Relaxed crystal structures

PaGeO4 (I41/amd), relaxed in r2SCAN:
{"group": "I4_1/amd", "origin": 2, "cell": {"a": 7.153, "c": 6.548}, "sites": [["Pa", "4a", 0, 0.75, 0.125], ["Ge", "4b", 0, 0.25, 0.375], ["O", "16h", 0, 0.4342, 0.1964]]}

Pa2Mo2O11 (R-3m), relaxed in r2SCAN:
{"group": "R-3m", "cell": {"a": 6.12, "c": 29.289}, "sites": [["Pa", "6c", 0, 0, 0.2943], ["Mo", "6c", 0, 0, 0.1037], ["O", "6c", 0, 0, 0.1613], ["O", "9e", 0.5, 0, 0], ["O", "18h", 0.3192, 0.1596, 0.0832]]}

Pa2Mo2O11 (Pmm2), relaxed in r2SCAN:
{"group": "Pmm2", "cell": {"a": 9.669, "b": 8.819, "c": 4.19}, "sites": [["Pa", "2e", 0.1757, 0, 0], ["Mo", "2h", 0.5, 0.2924, 0.0942], ["O", "2e", 0.193, 0, 0.4997], ["O", "2g", 0, 0.142, -0.0002], ["O", "4i", 0.3489, 0.189, 0.0063], ["O", "1d", 0.5, 0.5, -0.0091], ["O", "2h", 0.5, 0.3031, 0.5021]]}

Pa2W2O11 (Cmm2), relaxed in r2SCAN:
{"group": "Cmm2", "cell": {"a": 20.271, "b": 8.284, "c": 4.166}, "sites": [["Pa", "4c", 0.25, 0.25, 0], ["W", "4d", 0.091, 0, 0.094], ["O", "2a", 0, 0, -0.0019], ["O", "4c", 0.25, 0.25, 0.5002], ["O", "4d", 0.2698, 0, 0.0018], ["O", "4d", 0.0861, 0, 0.5122], ["O", "8f", 0.1372, 0.1775, 0.0151]]}

Pa2Mo2O11 (Cmm2), relaxed in r2SCAN:
{"group": "Cmm2", "cell": {"a": 18.476, "b": 7.55, "c": 4.191}, "sites": [["Pa", "4d", 0.1136, 0, 0], ["Mo", "4d", 0.3308, 0, 0.1017], ["O", "2a", 0, 0, -0.001], ["O", "4d", 0.1164, 0, 0.4995], ["O", "4d", 0.2359, 0, 0.0078], ["O", "4d", 0.3304, 0, 0.5097], ["O", "8f", 0.3776, 0.2018, 0.0074]]}

Pa2Mo2O11 (P-1), relaxed in r2SCAN:
{"group": "P-1", "cell": {"a": 4.172, "b": 6.667, "c": 7.996, "alpha": 84.62, "beta": 89.51, "gamma": 89.57}, "sites": [["Pa", "2i", 0.006, 0.7561, 0.8551], ["Mo", "2i", 0.097, 0.6822, 0.3566], ["O", "1a", 0, 0, 0], ["O", "2i", 0.0015, 0.3643, 0.408], ["O", "2i", 0.0129, 0.9413, 0.3286], ["O", "2i", 0.015, 0.6029, 0.1391], ["O", "2i", 0.4939, 0.3292, 0.642], ["O", "2i", 0.4944, 0.2527, 0.1475]]}
